Relaxed structures from a DFT study of the coincidence interface of Ir(111) with β-Si3N4(0001)

They can include metastable forms and reference structures, such as a clean host or a free molecule. Learned potentials proposed many of the starting structures, and made any amorphous part.

A slab (Ir97N96Si72), relaxed in r2SCAN with the first 42 atoms held:
265
Lattice="13.5935 0 0 -6.7967 11.7723 0 0 0 31.5996" pbc="T T F"
N 4.53 -0.001 24.146
N 11.347 1.05 24.146
N 2.032 1.418 24.146
N 7.008 1.454 24.146
Si 5.228 1.641 24.146
Si -1.193 2.497 24.146
Si 9.556 3.707 24.146
N 11.327 3.923 24.146
N 4.551 4.974 24.146
N 8.828 5.342 24.146
N 0.212 5.378 24.146
Si -1.568 5.566 24.146
Si 5.603 6.422 24.146
Si 2.759 7.631 24.146
N 4.53 7.847 24.146
N -2.246 8.898 24.146
N 2.032 9.266 24.146
N 7.008 9.302 24.146
Si 5.228 9.49 24.146
Si -1.193 10.346 24.146
Si -4.038 11.555 24.146
N 9.061 -0.001 25.599
Si 10.833 0.216 25.599
Si 7.988 1.425 25.599
Si 1.566 2.281 25.599
N -0.213 2.469 25.599
N 4.763 2.504 25.599
N 9.041 2.872 25.599
N 2.265 3.923 25.599
Si 4.036 4.14 25.599
Si 1.191 5.349 25.599
Si 8.363 6.205 25.599
N -2.034 6.428 25.599
N 6.583 6.393 25.599
N 2.244 6.796 25.599
N 9.061 7.847 25.599
Si -2.761 8.064 25.599
Si 7.988 9.273 25.599
Si 1.566 10.129 25.599
N -0.213 10.317 25.599
N 4.763 10.353 25.599
N -4.553 10.721 25.599
Ir -0.563 1.791 7.069
Ir 2.157 1.764 7.061
Ir 4.877 1.788 7.06
Ir 7.612 1.782 7.069
Ir 10.324 1.787 7.081
Ir -1.927 4.13 7.095
Ir 0.775 4.134 7.06
Ir 3.523 4.146 7.054
Ir 6.238 4.141 7.057
Ir 8.968 4.138 7.057
Ir -3.269 6.477 7.075
Ir -0.58 6.476 7.071
Ir 2.151 6.49 7.067
Ir 4.877 6.501 7.077
Ir 7.599 6.491 7.084
Ir -4.642 8.841 7.101
Ir -1.928 8.834 7.066
Ir 0.802 8.847 7.083
Ir 6.24 8.833 7.077
Ir 3.519 8.855 7.088
Ir -5.999 11.192 7.09
Ir -3.265 11.198 7.07
Ir -0.548 11.182 7.077
Ir 2.169 11.185 7.079
Ir 4.88 11.195 7.092
Ir 0.802 0.995 9.232
Ir 3.514 0.996 9.237
Ir 6.258 1.003 9.22
Ir 8.972 1.002 9.226
Ir 2.144 3.352 9.178
Ir 4.88 3.351 9.208
Ir 7.608 3.359 9.217
Ir 0.788 5.711 9.214
Ir 3.512 5.706 9.236
Ir 6.215 5.711 9.226
Ir -3.263 8.046 9.234
Ir -0.569 8.046 9.242
Ir 2.162 8.071 9.24
Ir -1.917 10.392 9.236
Ir 0.807 10.417 9.244
Ir 6.242 10.394 9.239
Ir 11.678 0.988 9.253
Ir -0.569 3.349 9.266
Ir 10.304 3.351 9.28
Ir -1.925 5.7 9.287
Ir 8.952 5.694 9.251
Ir 4.875 8.063 9.287
Ir 7.588 8.055 9.252
Ir -4.625 10.414 9.26
Ir 3.529 10.406 9.289
Ir 4.916 0.216 11.365
Ir 7.628 0.229 11.427
Ir 13.041 0.195 11.426
Ir 3.464 2.608 11.405
Ir 6.246 2.596 11.405
Ir 2.168 4.91 11.427
Ir 4.856 4.944 11.414
Ir 7.541 4.931 11.42
Ir 0.808 7.312 11.432
Ir 3.497 7.27 11.429
Ir 8.958 7.262 11.423
Ir -0.548 9.596 11.45
Ir 7.615 9.627 11.424
Ir 2.173 0.206 11.456
Ir 10.315 0.206 11.46
Ir 0.816 2.608 11.452
Ir 8.961 2.57 11.541
Ir 11.674 2.565 11.451
Ir -0.567 4.91 11.453
Ir 10.314 4.898 11.479
Ir -1.929 7.214 11.543
Ir 6.212 7.281 11.505
Ir -3.256 9.609 11.452
Ir 2.18 9.624 11.467
Ir 4.882 9.638 11.529
Ir 4.851 1.843 13.438
Ir -0.449 1.777 13.512
Ir 2.143 6.492 13.52
Ir 8.777 4.112 13.638
Ir 6.125 4.174 13.64
Ir -4.584 8.796 13.585
Ir 6.398 8.861 13.625
Ir -0.489 11.104 13.56
Ir -3.16 11.217 13.642
Ir 2.186 11.191 13.618
Ir 7.531 1.728 13.707
Ir 2.176 1.869 13.681
Ir 0.779 4.159 13.712
Ir 3.534 4.273 13.667
Ir -0.505 6.493 13.681
Ir 7.437 6.47 13.657
Ir -1.977 8.757 13.659
Ir 0.958 8.855 13.703
Ir -5.924 11.179 13.671
Ir 10.258 1.751 13.787
Ir -3.281 6.337 13.828
Ir 4.903 11.29 13.82
Si 5.687 6.449 15.349
N 4.696 4.919 15.359
N 0.142 5.29 15.431
Si 2.798 7.663 15.412
N 4.572 7.893 15.393
N 11.3 1.007 15.521
N 9.144 5.322 15.462
Si -1.653 5.468 15.528
N 1.995 9.243 15.481
Si 5.214 1.546 15.642
Si -1.142 2.411 15.574
Si 9.754 3.585 15.615
N 6.862 9.396 15.617
Si 5.14 9.605 15.566
Si -1.217 10.372 15.647
N 2.102 1.447 15.666
N 6.933 1.476 15.665
N -2.151 3.821 15.676
N -2.074 8.906 15.664
Si -4.23 11.594 15.66
N -2.425 11.686 15.71
N 2.289 3.978 16.83
Si 8.375 6.208 16.84
N 9.064 7.839 16.8
Si 4.066 4.112 16.852
Si 1.243 5.399 16.851
N 6.607 6.364 16.87
N 2.276 6.818 16.889
Si -2.748 8.004 16.93
Si 7.969 9.24 16.93
Si 1.528 10.145 16.909
N 2.227 11.765 16.878
Si 10.752 0.175 16.967
Si 8.007 1.424 16.974
N -0.181 2.448 17.021
Si 1.571 2.363 16.986
N 4.715 2.489 17
N 9.082 2.831 17.008
N -2.041 6.388 16.968
N 4.646 10.347 17.042
N -0.197 10.378 17.032
N -4.633 10.683 17.045
N 4.556 4.957 18.322
N 0.25 5.385 18.328
N 8.829 5.357 18.336
Si 5.591 6.395 18.323
Si 2.766 7.663 18.346
N 4.535 7.827 18.32
N 11.318 1.044 18.393
N 2.052 1.452 18.422
N 7.015 1.458 18.424
Si 5.248 1.625 18.426
Si -1.222 2.478 18.421
Si 9.574 3.743 18.418
N -2.256 3.919 18.422
Si -1.522 5.534 18.391
N -2.264 8.873 18.394
N 2.026 9.276 18.364
N 7 9.251 18.401
Si 5.237 9.447 18.413
Si -1.232 10.321 18.428
Si -4.051 11.589 18.431
N -2.276 11.766 18.387
Si 10.825 0.179 19.838
Si 8.017 1.437 19.849
N -0.223 2.462 19.847
N 4.77 2.503 19.84
N 9.042 2.889 19.84
N 2.268 3.929 19.796
Si 4.033 4.117 19.793
Si 1.229 5.366 19.793
Si 8.336 6.22 19.792
N -2.012 6.414 19.821
N 6.569 6.377 19.78
N 2.257 6.812 19.79
N 9.061 7.84 19.797
Si -2.766 8.022 19.832
Si 8.01 9.271 19.833
Si 1.543 10.142 19.817
N -0.228 10.304 19.844
N 4.77 10.335 19.839
N -4.563 10.73 19.85
N 2.262 11.768 19.817
Si 1.548 2.306 19.851
N 4.536 4.967 21.245
N 0.235 5.372 21.246
N 8.825 5.362 21.25
Si 5.575 6.407 21.234
Si 2.77 7.661 21.242
N 4.534 7.843 21.236
N 4.529 -0.001 21.259
N 11.333 1.038 21.276
N 2.036 1.438 21.287
N 7.022 1.445 21.285
Si 5.253 1.622 21.273
Si -1.228 2.487 21.275
Si 9.565 3.746 21.27
N -2.265 3.923 21.272
Si -1.536 5.54 21.26
N -2.266 8.886 21.273
N 2.033 9.279 21.261
N 7.024 9.283 21.277
Si 5.256 9.46 21.27
Si -1.229 10.33 21.274
Si -4.033 11.589 21.278
Si 10.828 0.172 22.718
Si 8.028 1.44 22.721
Si 1.535 2.31 22.722
N -0.223 2.471 22.688
N 4.768 2.499 22.686
N 9.046 2.884 22.685
N 2.265 3.928 22.734
Si 4.033 4.106 22.703
Si 1.229 5.369 22.703
Si 8.327 6.226 22.704
N -2.022 6.417 22.679
N 6.568 6.388 22.667
N 2.253 6.809 22.67
N 9.062 7.843 22.738
Si -2.765 8.019 22.716
Si 8.027 9.285 22.718
Si 1.535 10.149 22.71
N -0.224 10.314 22.686
N 4.768 10.339 22.684
N -4.547 10.727 22.689
N 2.265 11.769 22.74

A slab (Ir98N96Si72), relaxed in r2SCAN with the first 42 atoms held:
266
Lattice="13.5935 0 0 -6.7967 11.7723 0 0 0 31.5996" pbc="T T F"
N 4.53 -0.001 24.146
N 11.347 1.05 24.146
N 2.032 1.418 24.146
N 7.008 1.454 24.146
Si 5.228 1.641 24.146
Si -1.193 2.497 24.146
Si 9.556 3.707 24.146
N 11.327 3.923 24.146
N 4.551 4.974 24.146
N 8.828 5.342 24.146
N 0.212 5.378 24.146
Si -1.568 5.566 24.146
Si 5.603 6.422 24.146
Si 2.759 7.631 24.146
N 4.53 7.847 24.146
N -2.246 8.898 24.146
N 2.032 9.266 24.146
N 7.008 9.302 24.146
Si 5.228 9.49 24.146
Si -1.193 10.346 24.146
Si -4.038 11.555 24.146
N 9.061 -0.001 25.599
Si 10.833 0.216 25.599
Si 7.988 1.425 25.599
Si 1.566 2.281 25.599
N -0.213 2.469 25.599
N 4.763 2.504 25.599
N 9.041 2.872 25.599
N 2.265 3.923 25.599
Si 4.036 4.14 25.599
Si 1.191 5.349 25.599
Si 8.363 6.205 25.599
N -2.034 6.428 25.599
N 6.583 6.393 25.599
N 2.244 6.796 25.599
N 9.061 7.847 25.599
Si -2.761 8.064 25.599
Si 7.988 9.273 25.599
Si 1.566 10.129 25.599
N -0.213 10.317 25.599
N 4.763 10.353 25.599
N -4.553 10.721 25.599
Ir 6.151 1.545 6.965
Ir 11.588 1.543 6.968
Ir 0.695 1.553 6.972
Ir 3.433 1.561 6.989
Ir 8.875 1.556 6.972
Ir -0.634 3.907 6.99
Ir 2.073 3.902 6.994
Ir 4.784 3.892 6.979
Ir 7.519 3.9 6.973
Ir 10.229 3.911 6.977
Ir -2.002 6.262 6.967
Ir 0.73 6.258 6.972
Ir 3.423 6.252 6.995
Ir 6.145 6.264 6.971
Ir 8.882 6.253 6.971
Ir -3.35 8.633 6.974
Ir -0.643 8.628 6.995
Ir 2.08 8.611 6.972
Ir 4.797 8.594 6.991
Ir 7.486 8.611 6.991
Ir -4.709 10.967 6.989
Ir -2 10.968 6.984
Ir 0.709 10.965 6.974
Ir 3.427 10.951 6.991
Ir 6.148 10.982 6.997
Ir 2.06 0.783 9.138
Ir 7.506 0.772 9.145
Ir 10.238 0.761 9.133
Ir 6.158 3.109 9.133
Ir 8.886 3.124 9.141
Ir -0.626 5.488 9.126
Ir 4.8 5.457 9.147
Ir 7.52 5.47 9.128
Ir 10.237 5.493 9.144
Ir -1.989 7.839 9.148
Ir 8.881 7.838 9.098
Ir 2.064 10.171 9.137
Ir 7.511 10.182 9.148
Ir 4.804 0.778 9.16
Ir 12.941 0.771 9.151
Ir 0.699 3.125 9.172
Ir 3.437 3.11 9.156
Ir 11.596 3.114 9.15
Ir 2.073 5.482 9.166
Ir 0.72 7.834 9.164
Ir 3.415 7.824 9.167
Ir 6.162 7.818 9.17
Ir -3.364 10.19 9.156
Ir -0.647 10.186 9.174
Ir 4.791 10.16 9.157
Ir 3.409 0.001 11.302
Ir 10.266 2.311 11.337
Ir 2.058 2.355 11.341
Ir 7.526 2.364 11.322
Ir -1.96 4.709 11.285
Ir 3.429 4.682 11.327
Ir 6.162 4.679 11.317
Ir 8.925 4.689 11.346
Ir 4.796 7.015 11.308
Ir 2.071 11.737 11.294
Ir 4.809 11.713 11.333
Ir -6.091 11.762 11.332
Ir -0.628 2.325 11.429
Ir 0.691 4.687 11.394
Ir -3.377 7.078 11.366
Ir -0.618 7.052 11.37
Ir 7.585 7.072 11.351
Ir -4.699 9.364 11.377
Ir -1.992 9.406 11.388
Ir 0.685 9.392 11.379
Ir 3.415 9.362 11.358
Ir 6.155 9.378 11.358
Ir -0.654 11.764 11.364
Ir 4.776 2.353 11.467
Ir 2.068 7.017 11.484
Ir -1.99 6.298 13.41
Ir 6.269 6.256 13.418
Ir -4.763 10.958 13.445
Ir 11.521 1.393 13.55
Ir 8.883 1.518 13.475
Ir 10.416 3.845 13.467
Ir 2.047 3.92 13.496
Ir 7.565 3.912 13.513
Ir 4.744 8.513 13.538
Ir 3.356 10.934 13.487
Ir 6.111 10.929 13.541
Ir 0.644 10.958 13.548
Ir -2.054 11.129 13.494
Ir 6.271 1.602 13.592
Ir 4.837 4.004 13.632
Ir 0.591 6.125 13.63
Ir 1.998 8.684 13.565
Ir 3.307 6.18 13.745
Ir 8.942 6.216 13.676
Ir -3.254 8.644 13.653
Ir 7.559 8.614 13.669
Ir 0.689 1.579 13.796
Ir 3.369 1.722 13.756
N 2.052 1.368 15.514
Si -1.061 2.459 15.501
N -2.201 3.911 15.451
N 4.494 5.058 15.513
Si -1.5 5.579 15.519
N -2.255 8.797 15.479
Si -1.179 10.154 15.485
N 11.388 1.2 15.619
N 6.745 1.384 15.648
Si 5.037 1.5 15.632
Si 9.541 3.773 15.586
N 8.866 5.356 15.582
N 0.219 5.519 15.55
Si 5.638 6.408 15.584
Si 2.9 7.562 15.644
N 4.656 7.941 15.636
N 2.061 9.04 15.607
N 7.082 9.133 15.608
Si 5.431 9.585 15.572
Si -4.146 11.464 15.574
N -2.341 11.561 15.61
N 2.25 3.928 16.819
N 2.246 11.741 16.787
Si 10.812 0.218 16.886
Si 7.955 1.391 16.865
Si 1.579 2.319 16.929
N 9.012 2.843 16.937
Si 3.981 4.124 16.915
Si 1.234 5.367 16.923
N -4.498 7.804 16.945
Si -2.756 7.971 16.909
Si 1.56 10.089 16.872
N -0.202 10.224 16.925
N -0.156 2.513 16.984
N 4.627 2.482 16.997
Si 8.353 6.224 16.972
N -2.049 6.374 16.971
N 6.604 6.366 17.011
N 2.351 6.709 17.038
Si 8.067 9.206 16.995
N 4.811 10.401 16.961
N -4.586 10.676 17.032
N 11.323 3.897 18.33
N -2.259 11.755 18.34
N 11.316 1.041 18.372
N 2.042 1.428 18.381
N 7.017 1.434 18.37
Si 5.25 1.614 18.401
Si -1.224 2.466 18.376
Si 9.552 3.712 18.388
N 4.538 4.948 18.376
N 8.828 5.329 18.408
N 0.234 5.364 18.378
Si -1.537 5.518 18.389
Si 5.575 6.392 18.416
Si 2.78 7.659 18.427
N 4.544 7.846 18.369
N -2.251 8.857 18.362
N 2.048 9.273 18.372
N 7.029 9.257 18.414
Si 5.27 9.473 18.393
Si -1.219 10.296 18.359
Si -4.032 11.577 18.414
Si 10.825 0.181 19.813
Si 8.014 1.421 19.812
Si 1.539 2.292 19.823
N -0.23 2.45 19.816
N 4.776 2.486 19.83
N 9.044 2.867 19.821
N 2.265 3.914 19.8
Si 4.031 4.097 19.824
Si 1.223 5.353 19.825
Si 8.343 6.209 19.842
N -2.022 6.398 19.818
N 6.571 6.372 19.84
N 2.25 6.804 19.844
N 9.065 7.832 19.834
Si -2.761 8.016 19.815
Si 1.545 10.141 19.808
N -0.227 10.3 19.8
N 4.778 10.341 19.821
N -4.545 10.724 19.842
N 2.263 11.762 19.792
Si 8.022 9.268 19.85
N 11.327 3.913 21.243
Si -1.223 10.326 21.247
N -2.263 11.765 21.246
N 11.329 1.033 21.262
N 2.03 1.431 21.268
N 7.027 1.437 21.263
Si 5.26 1.61 21.265
Si -1.228 2.476 21.255
Si 9.564 3.729 21.26
N 4.533 4.958 21.267
N 8.829 5.347 21.28
N 0.228 5.361 21.267
Si -1.542 5.532 21.26
Si 5.568 6.405 21.27
Si 2.764 7.665 21.273
N 4.53 7.844 21.255
N -2.255 8.878 21.258
N 2.029 9.283 21.262
N 7.024 9.289 21.282
Si 5.255 9.464 21.263
Si -4.027 11.586 21.27
Si 10.828 0.173 22.711
Si 8.026 1.437 22.711
Si 1.531 2.302 22.712
N -0.228 2.464 22.677
N 4.771 2.49 22.68
N 9.049 2.877 22.681
N 2.264 3.92 22.737
Si 4.031 4.095 22.714
Si 1.228 5.363 22.714
Si 8.331 6.226 22.717
N -2.026 6.413 22.677
N 6.571 6.39 22.684
N 2.248 6.805 22.686
N -4.53 7.845 22.743
Si -2.761 8.02 22.71
Si 8.028 9.287 22.721
Si 1.532 10.151 22.709
N -0.227 10.314 22.674
N 4.768 10.34 22.68
N -4.543 10.728 22.686
N 2.264 11.768 22.735

A slab (Ir100N96Si72), relaxed in r2SCAN with the first 42 atoms held:
268
Lattice="13.5935 0 0 -6.7967 11.7723 0 0 0 31.5996" pbc="T T F"
N 9.062 0 24.146
Si 10.834 0.217 24.146
Si 7.989 1.426 24.146
Si 1.567 2.282 24.146
N -0.212 2.47 24.146
N 4.764 2.505 24.146
N 9.042 2.873 24.146
N 2.266 3.924 24.146
Si 4.037 4.141 24.146
Si 1.192 5.35 24.146
Si 8.364 6.206 24.146
N -2.033 6.429 24.146
N 6.584 6.394 24.146
N 2.245 6.797 24.146
N -4.531 7.848 24.146
Si -2.76 8.065 24.146
Si 7.989 9.274 24.146
Si 1.567 10.13 24.146
N -0.212 10.318 24.146
N 4.764 10.353 24.146
N -4.552 10.721 24.146
N 4.531 0 25.599
N 11.348 1.051 25.599
N 2.033 1.419 25.599
N 7.009 1.454 25.599
Si 5.229 1.642 25.599
Si -1.192 2.498 25.599
Si 9.557 3.708 25.599
N -2.266 3.924 25.599
N 4.552 4.975 25.599
N 8.829 5.343 25.599
N 0.212 5.378 25.599
Si -1.567 5.566 25.599
Si 5.604 6.422 25.599
Si 2.76 7.632 25.599
N 4.531 7.848 25.599
N -2.245 8.899 25.599
N 2.033 9.267 25.599
N 7.009 9.303 25.599
Si 5.229 9.491 25.599
Si -1.192 10.347 25.599
Si -4.037 11.556 25.599
Ir 0.725 0.76 6.924
Ir 3.456 0.774 6.942
Ir 6.184 0.773 6.946
Ir 8.894 0.756 6.935
Ir 11.602 0.764 6.944
Ir -0.627 3.123 6.916
Ir 2.112 3.126 6.937
Ir 4.822 3.127 6.93
Ir 7.53 3.125 6.93
Ir 10.257 3.13 6.934
Ir -1.991 5.471 6.92
Ir 0.747 5.467 6.935
Ir 3.45 5.464 6.941
Ir 6.184 5.478 6.947
Ir 8.893 5.485 6.944
Ir -3.355 7.841 6.918
Ir -0.618 7.838 6.923
Ir 2.093 7.824 6.933
Ir 4.813 7.828 6.921
Ir 7.533 7.839 6.936
Ir -4.709 10.186 6.918
Ir -1.984 10.182 6.926
Ir 0.741 10.189 6.931
Ir 3.438 10.195 6.931
Ir 6.174 10.19 6.938
Ir 0.745 2.34 9.067
Ir 3.468 2.348 9.129
Ir 6.181 2.345 9.109
Ir 8.889 2.328 9.085
Ir 11.613 2.344 9.098
Ir -0.634 4.687 9.079
Ir 2.099 4.693 9.123
Ir 4.831 4.69 9.116
Ir 7.535 4.679 9.117
Ir 10.255 4.689 9.114
Ir 0.727 7.043 9.097
Ir 3.458 7.046 9.095
Ir 8.888 7.049 9.106
Ir -1.997 7.056 9.057
Ir 6.161 7.053 9.103
Ir -3.35 9.415 9.106
Ir -0.62 9.4 9.086
Ir 2.102 9.382 9.115
Ir 4.797 9.398 9.079
Ir 7.512 9.417 9.105
Ir 0.742 11.747 9.13
Ir -4.705 11.762 9.094
Ir -1.977 11.762 9.083
Ir 3.451 11.752 9.114
Ir 6.174 11.765 9.12
Ir 7.558 1.538 11.318
Ir -0.611 1.576 11.287
Ir 2.084 1.592 11.31
Ir 4.837 1.565 11.292
Ir 10.256 1.55 11.3
Ir 0.702 3.906 11.278
Ir 3.492 3.921 11.311
Ir 8.907 3.881 11.283
Ir 4.828 6.25 11.31
Ir -3.335 6.266 11.291
Ir -0.671 6.27 11.253
Ir 2.087 6.25 11.294
Ir 7.527 6.261 11.272
Ir -2.018 8.596 11.291
Ir 0.756 8.602 11.33
Ir 3.443 8.602 11.35
Ir 6.162 8.626 11.303
Ir -4.725 8.655 11.262
Ir 2.089 10.906 11.321
Ir -6.09 10.975 11.349
Ir -3.348 10.985 11.268
Ir -0.63 10.96 11.268
Ir 4.812 10.966 11.277
Ir -2 3.905 11.413
Ir 6.205 3.9 11.409
Ir 3.513 0.781 13.442
Ir 11.638 0.777 13.433
Ir 0.631 5.467 13.386
Ir 8.898 5.46 13.411
Ir 7.526 7.877 13.426
Ir -2.015 10.237 13.428
Ir 6.214 0.739 13.513
Ir 8.954 0.653 13.472
Ir 0.774 0.837 13.512
Ir 2.11 3.194 13.509
Ir 3.533 5.488 13.545
Ir -0.675 7.839 13.453
Ir 4.819 7.807 13.458
Ir -4.674 10.344 13.53
Ir 4.895 3.039 13.568
Ir -0.656 3.1 13.635
Ir 10.215 3.112 13.607
Ir 7.586 3.154 13.636
Ir -2.027 5.52 13.646
Ir 6.191 5.523 13.627
Ir -3.456 7.917 13.629
Ir 0.626 10.114 13.553
Ir 2.067 7.703 13.677
Ir 3.501 10.034 13.71
Ir 6.159 10.203 13.85
N 8.647 7.813 15.214
Si -1.928 7.915 15.428
Si 7.978 1.526 15.518
N 9.015 2.947 15.453
Si 8.259 6.096 15.526
N 4.767 10.358 15.503
N 9.183 0.185 15.59
Si 10.994 0.273 15.553
Si 1.391 2.18 15.571
N -0.254 2.631 15.622
N 4.715 2.692 15.609
N 2.167 3.836 15.597
Si 3.911 4.194 15.598
Si 1.171 5.381 15.592
N 6.548 6.007 15.601
N -2.037 6.236 15.618
N 2.156 6.819 15.597
Si 7.823 9.367 15.555
Si 1.802 10.247 15.611
N 0.101 10.432 15.62
N -4.551 10.528 15.629
N 4.571 0.003 16.79
N 4.546 7.805 16.824
N 7.004 1.507 16.941
Si 5.238 1.662 16.875
Si 9.546 3.774 16.918
Si 5.545 6.344 16.932
Si 2.795 7.652 16.947
N -2.01 8.841 16.883
Si 5.205 9.414 16.949
Si -1.096 10.391 16.858
Si -3.993 11.531 16.883
N 11.414 1.041 17.022
N 2.011 1.353 16.958
Si -1.245 2.508 16.992
N 11.282 3.87 16.97
N 4.4 5.036 17.029
N 0.204 5.331 17.03
Si -1.547 5.43 17.007
N 8.871 5.374 16.975
N 2.209 9.316 17.011
N 6.939 9.265 17.02
N 9.073 0.02 18.349
N -4.496 7.865 18.268
Si -2.707 8.014 18.314
Si 10.842 0.174 18.415
Si 8.019 1.457 18.378
Si 1.535 2.272 18.395
N -0.222 2.475 18.419
N 4.757 2.479 18.372
N 9.038 2.899 18.364
N 2.253 3.896 18.381
Si 4.008 4.087 18.42
Si 1.23 5.351 18.428
Si 8.349 6.246 18.38
N -2.025 6.384 18.403
N 6.571 6.386 18.376
N 2.253 6.812 18.402
Si 8.041 9.29 18.383
Si 1.574 10.166 18.41
N 4.747 10.318 18.391
N -0.184 10.361 18.373
N -4.497 10.712 18.373
N 11.349 1.031 19.84
N 2.029 1.412 19.826
N 7.026 1.461 19.811
Si 5.256 1.616 19.812
Si 9.564 3.746 19.817
N -2.262 3.92 19.84
N 4.549 4.951 19.835
N 8.829 5.368 19.814
Si 5.58 6.401 19.823
Si 2.77 7.663 19.838
N 4.539 7.842 19.807
N -2.226 8.875 19.772
N 2.035 9.281 19.837
N 7.04 9.304 19.818
Si 5.266 9.462 19.83
Si -1.205 10.333 19.799
Si -4.015 11.575 19.816
N -2.252 11.765 19.793
Si -1.217 2.485 19.851
N 0.231 5.377 19.851
Si -1.538 5.542 19.851
N 9.062 0 21.25
N -4.523 7.851 21.226
Si -2.757 8.035 21.233
Si 10.827 0.176 21.27
Si 8.023 1.439 21.254
Si 1.548 2.297 21.263
N -0.221 2.471 21.284
N 4.769 2.479 21.262
N 9.053 2.889 21.259
N 2.272 3.918 21.26
Si 4.036 4.098 21.269
Si 1.234 5.356 21.278
Si 8.344 6.232 21.256
N -2.027 6.416 21.278
N 6.573 6.399 21.267
N 2.266 6.806 21.278
Si 8.033 9.287 21.258
Si 1.54 10.154 21.267
N -0.228 10.321 21.26
N 4.774 10.332 21.27
N -4.523 10.727 21.265
N 11.341 1.04 22.684
N 2.031 1.426 22.683
N 7.024 1.454 22.676
Si 5.265 1.616 22.711
Si -1.23 2.481 22.72
Si 9.561 3.749 22.711
N -2.265 3.924 22.744
N 4.551 4.961 22.683
N 0.225 5.376 22.688
N 8.826 5.357 22.678
Si -1.534 5.543 22.719
Si 5.571 6.404 22.712
Si 2.768 7.674 22.718
N 4.536 7.847 22.739
N -2.252 8.887 22.668
N 2.029 9.278 22.684
N 7.028 9.301 22.677
Si 5.269 9.464 22.716
Si -1.229 10.326 22.707
Si -4.027 11.594 22.712
N -2.262 11.77 22.736
